Relaxed structures: F-43m LiZnN(110) on Cc BiScO3(010)

6 cells of LiZnN(110) on 1 of BiScO3(010), with [1-1-4] along [100]; the film is strained by −1.7% and −4.5% in the plane and +1.9% along its normal. The learned potential PET-MAD placed the film on the substrate, for up to three pairs of terminations. DFT then relaxed up to 6 Å on each side of the interface, with the rest of the substrate held and the rest of the film rigid, and the same atoms of each slab alone.

The interface (28 Bi, 78 Li, 78 N, 84 O, 28 Sc and 78 Zn atoms), relaxed in r2SCAN+rVV10:
374
Lattice="9.8554 0 0 3.1643 9.5394 0 0 0 56" pbc="T T F"
O 7.744 7.409 6.655
O 2.59 7.514 6.705
O 6.696 0.191 6.99
O 5.26 9.184 7.019
O 3.398 2.335 7.452
Bi 4.428 7.354 7.543
Bi 7.872 9.281 7.503
O 6.529 4.521 7.703
Sc 11.245 8.618 7.843
Sc 7.896 6.057 8.03
Sc 1.803 1.287 8.102
Bi 7.828 2.641 8.246
Sc 4.739 3.571 8.169
O 9.546 0.689 8.344
Bi 11.278 4.926 8.367
O 10.018 6.947 8.441
O 9.033 4.473 8.846
O 5.853 2.31 9.246
O 3.651 4.884 9.181
O 1.302 2.957 9.362
O 3.156 7.679 9.435
O 7.553 7.339 9.596
O 2.153 0.262 9.814
O 10.587 9.199 9.861
Bi 9.796 0.09 10.405
O 8.321 2.323 10.409
O 11.109 5.437 10.488
Bi 9.661 7.333 10.553
Sc 9.81 3.663 10.817
Sc 6.537 1.275 10.909
Sc 3.261 6.061 10.854
Sc 6.406 8.463 10.94
Bi 3.117 2.504 11.184
O 4.633 0.48 11.296
Bi 6.526 4.78 11.282
O 5.16 6.797 11.332
O 1.119 2.531 12.121
O 3.684 4.45 12.11
O 8.568 4.82 12.088
O 6.078 2.873 12.165
O 2.702 7.301 12.542
O 7.661 7.643 12.498
O 6.986 0.05 12.575
O 5.266 9.22 12.553
Bi 4.948 0.025 13.429
O 3.53 2.054 13.38
O 6.171 5.288 13.383
Bi 4.718 7.301 13.446
Sc 1.598 1.283 13.788
Sc 4.845 3.665 13.751
Sc 8.108 6.053 13.771
Sc 11.355 8.434 13.809
Bi 8.063 2.531 14.114
Bi 1.602 4.795 14.13
O 9.517 0.518 14.177
O 10.04 6.824 14.179
O 6.047 2.531 15.017
O 8.611 4.45 15.006
O 3.641 4.82 14.984
O 1.151 2.873 15.061
O 7.629 7.301 15.438
O 2.733 7.643 15.394
O 10.193 9.22 15.449
O 2.059 0.05 15.471
Bi 0.02 0.025 16.325
O 8.457 2.054 16.275
O 11.099 5.288 16.278
Bi 9.646 7.301 16.341
Sc 9.773 3.665 16.646
Sc 6.526 1.283 16.684
Sc 3.18 6.053 16.667
Sc 6.427 8.434 16.704
Bi 3.136 2.531 17.009
Bi 6.53 4.795 17.026
O 4.589 0.518 17.072
O 5.112 6.824 17.075
O 1.119 2.531 17.913
O 3.684 4.45 17.901
O 8.568 4.82 17.879
O 6.078 2.873 17.957
O 2.702 7.301 18.333
O 7.661 7.643 18.289
O 5.266 9.22 18.345
O 6.986 0.05 18.367
Bi 4.948 0.025 19.22
O 3.53 2.054 19.171
O 6.171 5.288 19.174
Bi 4.718 7.301 19.237
Sc 4.845 3.665 19.542
Sc 1.598 1.283 19.579
Sc 8.108 6.053 19.562
Sc 11.355 8.434 19.6
Bi 8.063 2.531 19.905
Bi 1.602 4.795 19.921
O 9.517 0.518 19.968
O 10.04 6.824 19.971
O 6.047 2.531 20.808
O 8.611 4.45 20.797
O 3.641 4.82 20.775
O 1.151 2.873 20.852
O 10.149 9.241 21.123
O 7.601 7.307 21.184
O 2.641 7.64 21.242
O 2.053 0.082 21.298
Bi 9.857 0.02 22.101
O 8.488 2.039 22.061
O 11.089 5.265 22.072
Bi 9.627 7.359 22.13
Sc 6.562 1.193 22.423
Sc 9.781 3.696 22.397
Sc 3.094 6.059 22.527
Sc 6.434 8.397 22.473
O 4.674 0.44 22.674
Bi 3.243 2.507 22.664
Bi 6.407 4.767 22.942
O 4.916 7.017 22.924
O 1.232 2.503 23.645
O 3.854 4.398 23.588
O 8.526 4.794 23.656
O 7.667 7.471 23.943
O 10.34 9.421 23.901
O 6.36 2.798 24.003
O 2.444 7.114 24.326
O 5.767 9.265 24.355
O 3.838 1.993 24.719
Bi 8.066 9.499 24.901
O 6.03 5.335 24.98
Bi 8.221 2.352 25.134
Bi 4.553 7.386 25.082
Sc 1.756 1.351 25.21
Sc 8.032 6.007 25.3
O 0.16 0.044 25.485
Sc 4.626 3.768 25.527
Sc 11.298 8.568 25.54
Bi 11.37 4.851 25.825
O 9.433 7.322 26.096
O 7.154 0.953 26.304
O 8.238 4.17 26.294
O 3.525 5.448 26.32
O 2.323 2.946 26.409
Li 3.494 9.536 27.379
Li 5.852 1.459 27.491
Li 6.901 4.587 27.459
Li 8.098 7.923 27.473
N 5.266 3.442 27.651
N 6.435 6.644 27.712
N 4.184 0.301 27.786
Li 2.665 6.338 27.802
N 11.826 8.241 27.767
Zn 3.666 2.225 27.886
N 10.786 5.075 27.914
Zn 4.848 5.442 27.937
Zn 10.241 7.031 27.929
Zn 8.133 0.684 28.037
N 9.694 1.88 27.968
Li 1.418 2.96 27.955
Zn 9.159 3.788 27.994
Zn 5.934 8.523 28.046
Zn 6.386 3.048 29.43
Zn 7.45 6.243 29.441
Zn 3.05 7.918 29.492
Zn 8.474 9.428 29.495
Li 3.126 0.715 29.646
N 6.946 1.078 29.615
Zn 0.904 1.387 29.582
N 2.58 2.66 29.608
Li 4.201 3.841 29.607
N 8.017 4.266 29.597
Zn 2.042 4.653 29.589
Li 9.647 5.462 29.639
N 3.664 5.864 29.569
N 9.094 7.443 29.566
Li 10.671 8.629 29.65
N 4.733 8.996 29.603
Li 8.59 2.281 29.694
Li 5.224 7.029 29.712
N 4.263 0.281 31.324
Li 5.878 1.486 31.283
Zn 3.676 2.265 31.347
Li 1.474 3.045 31.302
N 5.318 3.459 31.296
Li 6.936 4.654 31.263
N 10.776 5.055 31.318
Li 2.561 6.281 31.29
N 6.375 6.634 31.321
Zn 10.188 7.029 31.349
Li 8 7.818 31.275
N 11.827 8.234 31.312
Li 3.598 9.401 31.349
Zn 8.064 0.666 31.359
N 9.706 1.863 31.358
Zn 9.126 3.857 31.357
Zn 4.736 5.42 31.352
Zn 5.814 8.613 31.368
Li 3.147 0.677 33.071
N 6.983 1.077 33.07
Zn 0.939 1.468 33.07
Li 8.602 2.267 33.071
N 2.583 2.666 33.07
Zn 6.394 3.058 33.07
Li 4.201 3.857 33.071
N 8.038 4.256 33.07
Zn 1.993 4.648 33.07
Li 9.656 5.447 33.071
N 3.637 5.846 33.07
Zn 7.448 6.238 33.07
Li 5.256 7.037 33.071
N 9.092 7.436 33.07
Zn 3.048 7.828 33.07
Li 10.711 8.627 33.071
N 4.692 9.026 33.07
Zn 8.503 9.418 33.07
N 4.255 0.282 34.82
Zn 8.066 0.673 34.821
Li 5.874 1.472 34.821
N 9.711 1.871 34.82
Zn 3.666 2.263 34.821
Li 1.474 3.062 34.821
N 5.31 3.461 34.82
Zn 9.121 3.853 34.821
Li 6.929 4.652 34.821
N 10.765 5.051 34.82
Zn 4.721 5.443 34.821
Li 2.529 6.242 34.821
N 6.365 6.641 34.82
Zn 10.176 7.033 34.821
Li 7.984 7.832 34.821
N 11.82 8.231 34.82
Zn 5.776 8.623 34.821
Li 3.583 9.422 34.821
Li 3.147 0.677 36.571
N 6.983 1.077 36.57
Zn 0.939 1.468 36.571
Li 8.602 2.267 36.571
N 2.583 2.666 36.57
Zn 6.394 3.058 36.571
Li 4.201 3.857 36.571
N 8.038 4.256 36.57
Zn 1.993 4.648 36.571
Li 9.656 5.447 36.571
N 3.637 5.846 36.57
Zn 7.448 6.238 36.571
Li 5.256 7.037 36.571
N 9.092 7.436 36.57
Zn 3.048 7.828 36.571
Li 10.711 8.627 36.571
N 4.692 9.026 36.57
Zn 8.503 9.418 36.571
N 4.255 0.282 38.32
Zn 8.066 0.673 38.321
Li 5.874 1.472 38.321
N 9.711 1.871 38.32
Zn 3.666 2.263 38.321
Li 1.474 3.062 38.321
N 5.31 3.461 38.32
Zn 9.121 3.853 38.321
Li 6.929 4.652 38.321
N 10.765 5.051 38.32
Zn 4.721 5.443 38.321
Li 2.529 6.242 38.321
N 6.365 6.641 38.32
Zn 10.176 7.033 38.321
Li 7.984 7.832 38.321
N 11.82 8.231 38.32
Zn 5.776 8.623 38.321
Li 3.583 9.422 38.321
Li 3.147 0.677 40.071
N 6.983 1.077 40.07
Zn 0.939 1.468 40.071
Li 8.602 2.267 40.071
N 2.583 2.666 40.07
Zn 6.394 3.058 40.071
Li 4.201 3.857 40.071
N 8.038 4.256 40.07
Zn 1.993 4.648 40.071
Li 9.656 5.447 40.071
N 3.637 5.846 40.07
Zn 7.448 6.238 40.071
Li 5.256 7.037 40.071
N 9.092 7.436 40.07
Zn 3.048 7.828 40.071
Li 10.711 8.627 40.071
N 4.692 9.026 40.07
Zn 8.503 9.418 40.071
N 4.255 0.282 41.821
Zn 8.066 0.673 41.821
Li 5.874 1.472 41.821
N 9.711 1.871 41.821
Zn 3.666 2.263 41.821
Li 1.474 3.062 41.821
N 5.31 3.461 41.821
Zn 9.121 3.853 41.821
Li 6.929 4.652 41.821
N 10.765 5.051 41.821
Zn 4.721 5.443 41.821
Li 2.529 6.242 41.821
N 6.365 6.641 41.821
Zn 10.176 7.033 41.821
Li 7.984 7.832 41.821
N 11.82 8.231 41.821
Zn 5.776 8.623 41.821
Li 3.583 9.422 41.821
Li 3.147 0.677 43.571
N 6.983 1.077 43.571
Zn 0.939 1.468 43.571
Li 8.602 2.267 43.571
N 2.583 2.666 43.571
Zn 6.394 3.058 43.571
Li 4.201 3.857 43.571
N 8.038 4.256 43.571
Zn 1.993 4.648 43.571
Li 9.656 5.447 43.571
N 3.637 5.846 43.571
Zn 7.448 6.238 43.571
Li 5.256 7.037 43.571
N 9.092 7.436 43.571
Zn 3.048 7.828 43.571
Li 10.711 8.627 43.571
N 4.692 9.026 43.571
Zn 8.503 9.418 43.571
N 4.265 0.279 45.306
Zn 8.093 0.662 45.265
N 9.721 1.869 45.306
Zn 3.692 2.252 45.265
N 5.32 3.459 45.306
Zn 9.147 3.842 45.265
N 10.775 5.049 45.306
Zn 4.747 5.432 45.265
N 6.375 6.639 45.306
Zn 10.202 7.022 45.265
N 11.83 8.229 45.306
Zn 5.802 8.612 45.265
Li 5.895 1.468 45.36
Li 1.495 3.058 45.36
Li 6.95 4.648 45.36
Li 2.549 6.237 45.36
Li 8.004 7.827 45.36
Li 3.604 9.417 45.36
Li 3.123 0.684 46.928
Li 8.578 2.274 46.928
Li 4.178 3.864 46.928
Li 9.633 5.454 46.928
Li 5.233 7.044 46.928
Li 10.688 8.634 46.928
N 6.981 1.075 47.044
N 2.581 2.665 47.044
N 8.036 4.255 47.044
N 3.636 5.845 47.044
N 9.091 7.435 47.044
N 4.691 9.025 47.044
Zn 0.933 1.471 47.193
Zn 6.388 3.061 47.193
Zn 1.988 4.651 47.193
Zn 7.443 6.241 47.193
Zn 3.042 7.831 47.193
Zn 8.498 9.421 47.193
Zn 8.207 0.62 48.558
Zn 3.807 2.21 48.558
Zn 9.262 3.8 48.558
Zn 4.862 5.389 48.558
Zn 10.317 6.979 48.558
Zn 5.917 8.569 48.558
N 4.226 0.302 48.813
N 9.681 1.892 48.813
N 5.28 3.482 48.813
N 10.735 5.072 48.813
N 6.335 6.662 48.813
N 11.79 8.252 48.813
Li 5.795 1.536 49.354
Li 1.395 3.126 49.354
Li 6.85 4.715 49.354
Li 2.449 6.305 49.354
Li 7.904 7.895 49.354
Li 3.504 9.485 49.354

The strained slab of F-43m LiZnN(110) alone (78 Li, 78 N and 78 Zn atoms), relaxed in r2SCAN+rVV10:
234
Lattice="9.8554 0 0 3.1643 9.5394 0 0 0 35.84" pbc="T T F"
Li 5.82 1.524 6.895
Li 1.423 3.112 6.912
Li 6.867 4.704 6.887
Li 2.466 6.289 6.891
Li 7.916 7.887 6.878
Li 3.513 9.477 6.862
N 4.234 0.289 7.421
N 9.689 1.879 7.421
N 5.29 3.471 7.423
N 10.743 5.061 7.426
N 6.343 6.651 7.421
N 11.799 8.239 7.419
Zn 8.221 0.606 7.7
Zn 3.822 2.196 7.693
Zn 9.273 3.787 7.691
Zn 4.874 5.378 7.695
Zn 10.327 6.969 7.695
Zn 5.925 8.558 7.697
Zn 0.942 1.454 9.053
Zn 6.399 3.05 9.057
Zn 1.998 4.641 9.06
Zn 7.454 6.229 9.053
Zn 3.055 7.82 9.051
Zn 8.508 9.406 9.054
N 6.987 1.065 9.203
N 2.585 2.655 9.199
N 8.042 4.245 9.202
N 3.642 5.836 9.203
N 9.097 7.425 9.205
N 4.698 9.014 9.208
Li 3.124 0.677 9.324
Li 8.579 2.268 9.323
Li 4.178 3.855 9.321
Li 9.634 5.445 9.322
Li 5.234 7.035 9.325
Li 10.688 8.624 9.326
N 4.268 0.27 10.945
Li 5.896 1.46 10.884
N 9.723 1.859 10.945
Li 1.495 3.049 10.883
N 5.322 3.449 10.944
Li 6.951 4.643 10.884
N 10.778 5.039 10.945
Li 2.552 6.234 10.885
N 6.378 6.629 10.945
Li 8.006 7.82 10.885
N 11.832 8.219 10.945
Li 3.606 9.41 10.886
Zn 8.097 0.652 10.998
Zn 3.696 2.242 10.998
Zn 9.152 3.832 10.998
Zn 4.751 5.421 10.998
Zn 10.206 7.011 10.998
Zn 5.807 8.601 10.999
Li 3.149 0.668 12.688
N 6.985 1.067 12.687
Zn 0.941 1.459 12.688
Li 8.604 2.258 12.688
N 2.585 2.657 12.687
Zn 6.396 3.049 12.688
Li 4.204 3.848 12.688
N 8.04 4.247 12.687
Zn 1.996 4.638 12.688
Li 9.659 5.438 12.688
N 3.64 5.837 12.687
Zn 7.451 6.228 12.688
Li 5.258 7.028 12.688
N 9.095 7.427 12.687
Zn 3.051 7.818 12.688
Li 10.714 8.618 12.688
N 4.695 9.017 12.687
Zn 8.506 9.408 12.688
N 4.258 0.272 14.437
Zn 8.069 0.664 14.438
Li 5.877 1.463 14.438
N 9.713 1.862 14.437
Zn 3.669 2.254 14.438
Li 1.476 3.053 14.438
N 5.313 3.452 14.437
Zn 9.124 3.844 14.438
Li 6.931 4.643 14.438
N 10.768 5.042 14.437
Zn 4.723 5.434 14.438
Li 2.531 6.233 14.438
N 6.367 6.632 14.437
Zn 10.178 7.023 14.438
Li 7.986 7.823 14.438
N 11.822 8.222 14.437
Zn 5.778 8.613 14.438
Li 3.586 9.412 14.438
Li 3.149 0.668 16.188
N 6.985 1.067 16.188
Zn 0.941 1.459 16.188
Li 8.604 2.258 16.188
N 2.585 2.657 16.188
Zn 6.396 3.049 16.188
Li 4.204 3.848 16.188
N 8.04 4.247 16.188
Zn 1.996 4.638 16.188
Li 9.659 5.438 16.188
N 3.64 5.837 16.188
Zn 7.451 6.228 16.188
Li 5.258 7.028 16.188
N 9.095 7.427 16.188
Zn 3.051 7.818 16.188
Li 10.714 8.618 16.188
N 4.695 9.017 16.188
Zn 8.506 9.408 16.188
N 4.258 0.272 17.938
Zn 8.069 0.664 17.938
Li 5.877 1.463 17.938
N 9.713 1.862 17.938
Zn 3.669 2.254 17.938
Li 1.476 3.053 17.938
N 5.313 3.452 17.938
Zn 9.124 3.844 17.938
Li 6.931 4.643 17.938
N 10.768 5.042 17.938
Zn 4.723 5.434 17.938
Li 2.531 6.233 17.938
N 6.367 6.632 17.938
Zn 10.178 7.023 17.938
Li 7.986 7.823 17.938
N 11.822 8.222 17.938
Zn 5.778 8.613 17.938
Li 3.586 9.412 17.938
Li 3.149 0.668 19.688
N 6.985 1.067 19.688
Zn 0.941 1.459 19.688
Li 8.604 2.258 19.688
N 2.585 2.657 19.688
Zn 6.396 3.049 19.688
Li 4.204 3.848 19.688
N 8.04 4.247 19.688
Zn 1.996 4.638 19.688
Li 9.659 5.438 19.688
N 3.64 5.837 19.688
Zn 7.451 6.228 19.688
Li 5.258 7.028 19.688
N 9.095 7.427 19.688
Zn 3.051 7.818 19.688
Li 10.714 8.618 19.688
N 4.695 9.017 19.688
Zn 8.506 9.408 19.688
N 4.258 0.272 21.438
Zn 8.069 0.664 21.438
Li 5.877 1.463 21.439
N 9.713 1.862 21.438
Zn 3.669 2.254 21.438
Li 1.476 3.053 21.439
N 5.313 3.452 21.438
Zn 9.124 3.844 21.438
Li 6.931 4.643 21.439
N 10.768 5.042 21.438
Zn 4.723 5.434 21.438
Li 2.531 6.233 21.439
N 6.367 6.632 21.438
Zn 10.178 7.023 21.438
Li 7.986 7.823 21.439
N 11.822 8.222 21.438
Zn 5.778 8.613 21.438
Li 3.586 9.412 21.439
Li 3.149 0.668 23.189
N 6.985 1.067 23.188
Zn 0.941 1.459 23.188
Li 8.604 2.258 23.189
N 2.585 2.657 23.188
Zn 6.396 3.049 23.188
Li 4.204 3.848 23.189
N 8.04 4.247 23.188
Zn 1.996 4.638 23.188
Li 9.659 5.438 23.189
N 3.64 5.837 23.188
Zn 7.451 6.228 23.188
Li 5.258 7.028 23.189
N 9.095 7.427 23.188
Zn 3.051 7.818 23.188
Li 10.714 8.618 23.189
N 4.695 9.017 23.188
Zn 8.506 9.408 23.188
N 4.268 0.27 24.923
Zn 8.095 0.653 24.883
N 9.723 1.859 24.923
Zn 3.695 2.243 24.883
N 5.323 3.449 24.923
Zn 9.15 3.833 24.883
N 10.778 5.039 24.923
Zn 4.749 5.423 24.883
N 6.378 6.629 24.923
Zn 10.205 7.013 24.883
N 11.833 8.219 24.923
Zn 5.804 8.602 24.883
Li 5.897 1.458 24.978
Li 1.497 3.048 24.978
Li 6.952 4.638 24.978
Li 2.552 6.228 24.978
Li 8.007 7.818 24.978
Li 3.607 9.408 24.978
Li 3.126 0.675 26.546
Li 8.581 2.265 26.546
Li 4.18 3.855 26.546
Li 9.635 5.444 26.546
Li 5.235 7.034 26.546
Li 10.69 8.624 26.546
N 6.984 1.066 26.661
N 2.584 2.656 26.661
N 8.039 4.245 26.661
N 3.638 5.835 26.661
N 9.093 7.425 26.661
N 4.693 9.015 26.661
Zn 0.935 1.462 26.81
Zn 6.391 3.052 26.81
Zn 1.99 4.641 26.81
Zn 7.445 6.231 26.81
Zn 3.045 7.821 26.81
Zn 8.5 9.411 26.81
Zn 8.21 0.61 28.175
Zn 3.809 2.2 28.175
Zn 9.264 3.79 28.175
Zn 4.864 5.38 28.175
Zn 10.319 6.97 28.175
Zn 5.919 8.56 28.175
N 4.228 0.293 28.431
N 9.683 1.883 28.431
N 5.283 3.473 28.431
N 10.738 5.062 28.431
N 6.337 6.652 28.431
N 11.792 8.242 28.431
Li 5.797 1.526 28.971
Li 1.397 3.116 28.971
Li 6.852 4.706 28.971
Li 2.452 6.296 28.971
Li 7.907 7.886 28.971
Li 3.507 9.476 28.971
